Relaxed structures: P-6m2 NbN(10-10) on Pm-3m BaZrO3(100)

2 cells of NbN(10-10) on 1 of BaZrO3(100), with [1-21-3] along [010]; the film is strained by +3.2% and +0.6% in the plane and −0.9% along its normal. The learned potential PET-MAD placed the film on the substrate, for up to three pairs of terminations. DFT then relaxed up to 6 Å on each side of the interface, with the rest of the substrate held and the rest of the film rigid, and the same atoms of each slab alone.

The interface (5 Ba, 10 N, 10 Nb, 15 O and 5 Zr atoms), relaxed in r2SCAN+rVV10:
45
Lattice="4.1947 0 0 0 4.1947 0 0 0 44.8" pbc="T T F"
O 2.089 2.092 6.571
Ba 0.007 0.002 6.721
Zr 2.098 2.097 8.613
O 4.193 2.091 8.639
O 2.095 4.192 8.639
O 2.097 2.096 10.763
Ba 0 4.194 10.786
O 2.097 0 12.853
O 0 2.097 12.853
Zr 2.097 2.097 12.853
Ba 0 0 14.95
O 2.097 2.097 14.95
O 2.097 0 17.048
O 0 2.097 17.048
Zr 2.097 2.097 17.048
Ba 0 0 19.145
O 2.097 2.097 19.145
O 2.098 0 21.244
O 0.001 2.098 21.243
Zr 2.098 2.098 21.232
O 2.098 2.097 23.332
Ba 0.002 0.002 23.407
Zr 2.098 2.099 25.393
O 2.099 0.001 25.49
O 0.002 2.099 25.483
N 0.002 0.001 27.589
N 2.099 2.098 27.554
Nb 2.099 0.001 28.066
Nb 0.002 2.097 28.069
N 3.141 1.059 29.866
N 1.059 3.14 29.866
Nb 1.053 1.052 30.68
Nb 3.148 3.146 30.68
N 0.004 0.002 32.377
N 2.101 2.099 32.377
Nb 2.098 0.003 33.218
Nb 0.001 2.1 33.218
N 3.146 1.053 34.899
N 1.048 3.15 34.899
Nb 1.048 1.053 35.756
Nb 3.146 3.15 35.756
N 0.001 0.004 37.446
N 2.099 2.102 37.446
Nb 2.101 0.008 38.228
Nb 0.003 2.106 38.228

The strained slab of P-6m2 NbN(10-10) alone (10 N and 10 Nb atoms), relaxed in r2SCAN+rVV10:
20
Lattice="4.1947 0 0 0 4.1947 0 0 0 24" pbc="T T F"
N 0.005 0.005 6.671
N 2.103 2.102 6.671
Nb 2.103 0.005 7.234
Nb 0.005 2.103 7.234
N 3.151 1.053 9.006
N 1.054 3.151 9.006
Nb 1.054 1.053 9.823
Nb 3.151 3.151 9.823
N 0.006 0.004 11.523
N 2.103 2.102 11.523
Nb 2.1 0.005 12.365
Nb 0.003 2.103 12.365
N 3.148 1.055 14.046
N 1.05 3.153 14.046
Nb 1.05 1.055 14.903
Nb 3.148 3.153 14.903
N 0.003 0.007 16.593
N 2.101 2.104 16.593
Nb 2.103 0.011 17.375
Nb 0.005 2.108 17.375

The interface (5 Ba, 10 N, 10 Nb, 15 O and 5 Zr atoms), relaxed in r2SCAN+rVV10:
45
Lattice="4.1947 0 0 0 4.1947 0 0 0 44.8" pbc="T T F"
O 0.002 2.095 6.547
O 2.101 4.192 6.548
Zr 2.095 2.093 6.575
Ba 4.193 4.192 8.482
O 2.1 2.096 8.557
O 0.001 2.095 10.668
Zr 2.095 2.096 10.677
O 2.1 4.194 10.67
Ba 0 0 12.753
O 2.097 2.097 12.753
O 2.097 0 14.85
O 0 2.097 14.85
Zr 2.097 2.097 14.85
Ba 0 0 16.947
O 2.097 2.097 16.947
O 2.097 0 19.045
O 0 2.097 19.045
Zr 2.097 2.097 19.045
Ba 4.194 0.001 21.11
O 2.098 2.098 21.14
O 2.098 0.001 23.209
O 0 2.098 23.209
Zr 2.097 2.099 23.257
Ba 4.194 4.191 25.135
O 2.098 2.104 25.354
N 2.098 0.009 27.429
N 0.001 2.107 27.429
Nb 2.097 2.105 27.574
Nb 0.002 0.012 28.264
N 0.986 0.995 29.935
N 3.22 3.229 29.938
Nb 3.152 1.063 30.715
Nb 1.054 3.161 30.715
N 2.104 0.015 32.423
N 0.007 2.112 32.423
Nb 0.004 0.016 33.264
Nb 2.101 2.113 33.264
N 1.051 1.066 34.945
N 3.149 3.163 34.945
Nb 3.149 1.066 35.802
Nb 1.051 3.163 35.802
N 2.102 0.018 37.492
N 0.004 2.115 37.492
Nb 0.006 0.021 38.274
Nb 2.104 2.119 38.274
